Relaxed surfaces of Zr3Ru4Al12 (P63/mmc)

Miller indices refer to the conventional cell with roughly a = 8.6 Å, c = 9.3 Å. A slab's termination, or an adsorbate's site, needn't be the most stable one. Unless it was free, the lattice is the bulk crystal's, which may come from another functional.

A (10-10) slab (24 Al, 8 Ru and 6 Zr atoms), relaxed in RPBE with the first 17 atoms held:
38
Lattice="8.714 0 0 0 9.4266 0 0 0 22.3249" pbc="T T F"
Al 2.222 5.434 9.966
Al 6.492 5.434 9.966
Al 2.222 8.706 9.966
Al 6.492 8.706 9.966
Zr 1.838 2.357 10.187
Zr 6.876 2.357 10.187
Al 0 0.354 11.248
Al 4.357 0.721 11.199
Al 4.357 3.992 11.199
Al 0 4.36 11.248
Zr 4.357 7.07 11.642
Al 1.421 7.07 12.069
Al 7.293 7.07 12.069
Ru 2.178 0 12.506
Ru 6.535 0 12.506
Ru 2.178 4.713 12.506
Ru 6.535 4.713 12.506
Al 2.214 0.592 7.646
Al 6.5 0.592 7.646
Al 2.214 4.121 7.646
Al 6.5 4.121 7.646
Al 0 2.357 7.742
Al 4.357 2.357 8.22
Al 4.357 7.07 8.415
Ru 0 0.091 8.706
Ru 0 4.623 8.706
Ru 4.357 0.025 8.775
Ru 4.357 4.688 8.775
Al 0 7.07 9.303
Al 2.949 2.357 13.043
Al 5.765 2.357 13.043
Zr 0 2.357 13.11
Al 4.357 4.802 13.802
Al 0 5.501 13.789
Al 0 8.639 13.789
Al 4.357 9.338 13.802
Zr 2.75 7.07 14.405
Zr 5.964 7.07 14.405

A (10-10) slab (24 Al, 8 Ru and 6 Zr atoms), relaxed in RPBE with the first 22 atoms held:
38
Lattice="8.714 0 0 0 9.4266 0 0 0 22.3249" pbc="T T F"
Al 2.214 0.592 6.396
Al 6.5 0.592 6.396
Al 2.214 4.121 6.396
Al 6.5 4.121 6.396
Al 0 2.357 6.492
Al 4.357 2.357 6.97
Al 4.357 7.07 7.165
Ru 4.357 0.025 7.525
Ru 0 0.091 7.456
Ru 0 4.623 7.456
Ru 4.357 4.688 7.525
Al 0 7.07 8.053
Al 2.222 5.434 8.716
Al 6.492 5.434 8.716
Al 2.222 8.706 8.716
Al 6.492 8.706 8.716
Zr 1.838 2.357 8.937
Zr 6.876 2.357 8.937
Al 4.357 0.721 9.949
Al 4.357 3.992 9.949
Al 0 0.354 9.998
Al 0 4.36 9.998
Zr 4.357 7.07 10.284
Al 1.351 7.07 10.583
Al 7.363 7.07 10.583
Ru 2.152 4.718 11.34
Ru 6.562 4.718 11.34
Ru 2.152 9.422 11.34
Ru 6.562 9.422 11.34
Al 2.939 2.357 11.8
Al 5.775 2.357 11.8
Zr 0 2.357 11.892
Al 0 5.543 12.528
Al 0 8.596 12.528
Al 4.357 4.816 12.551
Al 4.357 9.324 12.551
Zr 2.657 7.07 13.027
Zr 6.057 7.07 13.027

A (10-10) slab (24 Al, 8 Ru and 6 Zr atoms), relaxed in RPBE with the first 20 atoms held:
38
Lattice="8.714 0 0 0 9.4266 0 0 0 22.3249" pbc="T T F"
Zr 2.75 7.07 6.67
Zr 5.964 7.07 6.67
Al 4.357 4.802 7.273
Al 0 5.501 7.286
Al 0 8.639 7.286
Al 4.357 9.338 7.273
Zr 0 2.357 7.964
Al 2.949 2.357 8.032
Al 5.765 2.357 8.032
Ru 2.178 0 8.569
Ru 6.535 0 8.569
Ru 2.178 4.713 8.569
Ru 6.535 4.713 8.569
Al 1.421 7.07 9.006
Al 7.293 7.07 9.006
Zr 4.357 7.07 9.433
Al 0 0.354 9.827
Al 0 4.36 9.827
Al 4.357 0.721 9.876
Al 4.357 3.992 9.876
Zr 1.897 2.357 10.834
Zr 6.817 2.357 10.834
Al 2.235 5.493 11.05
Al 6.479 5.493 11.05
Al 2.235 8.647 11.05
Al 6.479 8.647 11.05
Al 0 7.07 11.776
Ru 4.357 0.016 12.278
Ru 0 0.077 12.346
Ru 0 4.636 12.346
Ru 4.357 4.697 12.278
Al 4.357 7.07 12.675
Al 4.357 2.357 12.836
Al 0 2.357 13.25
Al 2.211 0.56 13.378
Al 6.503 0.56 13.378
Al 2.211 4.153 13.378
Al 6.503 4.153 13.378

A (10-10) slab with N added as an adsorbate (24 Al, 1 N, 8 Ru and 6 Zr atoms), relaxed in RPBE with the first 22 atoms held:
39
Lattice="8.714 0 0 0 9.4266 0 0 0 22.3249" pbc="T T F"
Al 2.214 0.592 6.396
Al 6.5 0.592 6.396
Al 2.214 4.121 6.396
Al 6.5 4.121 6.396
Al 0 2.357 6.492
Al 4.357 2.357 6.97
Al 4.357 7.07 7.165
Ru 4.357 0.025 7.525
Ru 0 0.091 7.456
Ru 0 4.623 7.456
Ru 4.357 4.688 7.525
Al 0 7.07 8.053
Al 2.222 5.434 8.716
Al 6.492 5.434 8.716
Al 2.222 8.706 8.716
Al 6.492 8.706 8.716
Zr 1.838 2.357 8.937
Zr 6.876 2.357 8.937
Al 4.357 0.721 9.949
Al 4.357 3.992 9.949
Al 0 0.354 9.998
Al 0 4.36 9.998
Zr 4.357 7.081 10.243
Al 1.372 7.049 10.612
Al 7.342 7.047 10.613
Ru 2.169 9.411 11.344
Ru 6.546 9.41 11.343
Ru 2.14 4.669 11.352
Ru 6.575 4.668 11.353
Al 2.928 2.348 11.832
Al 5.787 2.346 11.832
Zr 0.001 2.389 11.889
Al 4.357 4.867 12.445
Al 0 5.539 12.522
Al 0 8.631 12.507
Al 4.357 0.041 12.601
Zr 2.657 7.28 13.129
Zr 6.058 7.28 13.13
N 4.357 7.998 13.949

A (10-10) slab with N added as an adsorbate (24 Al, 1 N, 8 Ru and 6 Zr atoms), relaxed in RPBE with the first 22 atoms held:
39
Lattice="8.714 0 0 0 9.4266 0 0 0 22.3249" pbc="T T F"
Al 2.214 0.592 6.396
Al 6.5 0.592 6.396
Al 2.214 4.121 6.396
Al 6.5 4.121 6.396
Al 0 2.357 6.492
Al 4.357 2.357 6.97
Al 4.357 7.07 7.165
Ru 4.357 0.025 7.525
Ru 0 0.091 7.456
Ru 0 4.623 7.456
Ru 4.357 4.688 7.525
Al 0 7.07 8.053
Al 2.222 5.434 8.716
Al 6.492 5.434 8.716
Al 2.222 8.706 8.716
Al 6.492 8.706 8.716
Zr 1.838 2.357 8.937
Zr 6.876 2.357 8.937
Al 4.357 0.721 9.949
Al 4.357 3.992 9.949
Al 0 0.354 9.998
Al 0 4.36 9.998
Zr 4.357 7.07 10.243
Al 1.342 7.07 10.561
Al 7.373 7.07 10.561
Ru 2.167 4.748 11.385
Ru 6.546 4.748 11.385
Ru 2.167 9.392 11.385
Ru 6.546 9.391 11.385
Al 2.949 2.357 11.833
Al 5.765 2.357 11.833
Zr 0.001 2.357 11.876
Al 4.357 4.997 12.505
Al 0 5.396 12.521
Al 0 8.744 12.521
Al 4.357 9.143 12.505
Zr 2.339 7.07 13.119
Zr 6.374 7.07 13.118
N 4.357 7.07 13.346
